Relaxed point defects in RbSnBr3 (Cmc21)

Each is one defect in a periodic cell, named by the atoms that it adds and removes. Nearby atoms may have rearranged, and its site needn't be the most stable one. Unless it was free, the lattice is the bulk crystal's, which may come from another functional.

One interstitial H atom (Br30HRb10Sn10, charge +1), relaxed in r2SCAN+rVV10:
51
Lattice="0 0 11.2384 -10.9429 -6.9876 0 10.9429 -6.9876 0" pbc="T T T"
Sn -2.164 -7.061 0.019
Sn -6.578 -6.99 0.045
Sn 2.24 -6.997 0.055
Br 0.084 -5.053 0.518
Br -4.408 -5.047 0.505
Br -2.177 -11.967 0.558
Br 2.197 -11.989 0.578
Br 4.394 -5.013 0.59
Rb 4.436 -10.5 2.841
Br 7.05 -7.941 2.811
H 8.781 -7.869 2.808
Br -6.65 -7.766 2.792
Br -2.167 -7.75 2.789
Br 2.321 -7.799 2.786
Rb -2.162 -3.995 2.842
Rb 2.166 -3.464 2.845
Br -0.458 -0.951 2.813
Rb -4.38 -10.378 2.853
Rb 0.029 -10.392 2.851
Br -2.172 -11.931 5.145
Br 4.393 -4.942 5.144
Br 2.196 -11.921 5.152
Br -4.41 -4.971 5.2
Br 0.083 -4.974 5.194
Sn -2.165 -6.997 5.691
Sn -6.569 -6.919 5.677
Sn 2.234 -6.928 5.664
Sn 0.008 -13.886 5.761
Sn 6.597 -6.909 5.765
Br -4.361 -8.913 6.196
Br 0.003 -8.923 6.193
Br 4.499 -8.902 6.188
Br 2.114 -1.902 6.202
Br -2.168 -1.861 6.295
Br 0.027 -12.986 8.448
Br -2.168 -6.226 8.411
Br 2.299 -6.172 8.405
Br -6.644 -6.137 8.408
Rb -2.185 -10.352 8.468
Rb 2.263 -10.336 8.475
Br 6.576 -6.031 8.45
Rb -4.354 -3.574 8.463
Rb 0.026 -3.586 8.463
Rb 4.336 -3.387 8.479
Br -2.171 -1.945 10.64
Br -4.364 -8.982 10.777
Br 0.011 -8.989 10.776
Br 4.498 -8.982 10.78
Br 2.111 -1.986 10.775
Sn 0.009 -13.921 11.142
Sn 6.59 -6.946 11.145

One interstitial H atom (Br30HRb10Sn10, charge -1), loosely relaxed in r2SCAN+rVV10:
51
Lattice="0 0 11.2384 -10.9429 -6.9876 0 10.9429 -6.9876 0" pbc="T T T"
Sn -2.388 -7.031 0.048
Sn 2.184 -6.925 0.036
Sn 6.761 -7.031 0.052
Sn -10.47 -7.126 0.315
Sn -7.023 -7.106 0.306
Br 2.185 -11.645 0.428
Br -2.074 -12.063 0.618
Br -4.537 -5.07 0.608
Br 0.042 -5.008 0.592
Br 4.297 -5.005 0.595
H -8.763 -7.324 1.222
Rb -4.325 -10.635 2.778
Rb -0.028 -10.412 2.81
Rb 4.376 -10.413 2.817
Br 6.613 -7.858 2.798
Br -2.253 -7.849 2.796
Br 2.176 -7.795 2.764
Rb -2.276 -3.672 2.772
Rb 2.176 -3.388 2.812
Br -6.339 -7.93 2.894
Br -0.258 -0.972 2.892
Br 2.172 -11.966 5.069
Br 0.011 -4.949 5.097
Br 4.333 -4.948 5.097
Br -2.161 -11.944 5.168
Br -4.438 -4.952 5.181
Sn 2.175 -6.91 5.628
Sn -2.241 -6.964 5.66
Sn 6.596 -6.961 5.66
Sn 0.011 -13.913 5.777
Sn -6.604 -6.922 5.791
Br -4.351 -8.922 6.226
Br -0.05 -8.909 6.17
Br 4.395 -8.906 6.17
Br -2.246 -1.927 6.221
Br 2.168 -1.929 6.222
Br 0.072 -13.089 8.406
Rb 2.168 -10.334 8.434
Br -2.29 -6.204 8.395
Br 6.634 -6.208 8.394
Br -6.674 -6.096 8.428
Br 2.172 -6.125 8.361
Rb -0.12 -3.567 8.407
Rb 4.464 -3.571 8.408
Rb -2.163 -10.517 8.521
Rb -4.439 -3.521 8.524
Br 2.17 -2.222 10.347
Br -0.125 -8.9 10.716
Br 4.449 -8.889 10.711
Br -4.344 -9.024 10.762
Br -2.254 -2.039 10.764

One interstitial H atom (Br30HRb10Sn10, atomic moments summing to 0.7 μB), relaxed in r2SCAN+rVV10:
51
Lattice="0 0 11.2384 -10.9429 -6.9876 0 10.9429 -6.9876 0" pbc="T T T"
Sn 2.186 -6.981 0.048
Sn -2.322 -7.023 0.06
Sn 6.7 -7.043 0.059
Sn -6.882 -7.018 0.154
Sn -10.579 -6.932 0.169
Br 2.138 -11.411 0.416
Br -1.884 -12.099 0.622
Br -4.729 -5.118 0.627
Br 0.045 -5.086 0.567
Br 4.283 -5.088 0.573
H -8.729 -7.059 0.856
Rb -4.342 -10.6 2.784
Br -2.262 -7.841 2.789
Br 6.604 -7.837 2.793
Br 2.171 -7.733 2.781
Rb -2.255 -3.591 2.784
Rb 2.167 -3.48 2.799
Rb 0.006 -10.379 2.908
Rb 4.327 -10.384 2.892
Br -6.491 -7.872 2.919
Br -0.088 -0.857 2.914
Br 2.177 -12.009 5.129
Br -0.016 -4.982 5.109
Br 4.357 -4.983 5.108
Br -2.15 -11.982 5.17
Br -4.45 -4.993 5.165
Sn -6.597 -7.002 5.72
Sn -2.231 -6.965 5.664
Sn 6.579 -6.967 5.666
Sn 2.174 -6.93 5.655
Sn 0.006 -0.014 5.722
Br 2.174 -2 6.144
Br -4.377 -8.956 6.183
Br -0.047 -8.922 6.195
Br 4.391 -8.923 6.193
Br -2.22 -1.971 6.18
Rb 2.172 -10.362 8.439
Br -2.272 -6.216 8.4
Br 2.168 -6.164 8.383
Br 6.619 -6.225 8.401
Rb -0.094 -3.57 8.404
Rb 4.442 -3.59 8.389
Rb -2.206 -10.542 8.498
Rb -4.395 -3.549 8.501
Br 0.088 -13.212 8.592
Br -6.681 -6.23 8.597
Br 2.193 -2.279 10.473
Br -0.274 -8.86 10.729
Br 4.6 -8.871 10.74
Br -4.508 -8.949 10.802
Br -2.125 -1.964 10.798
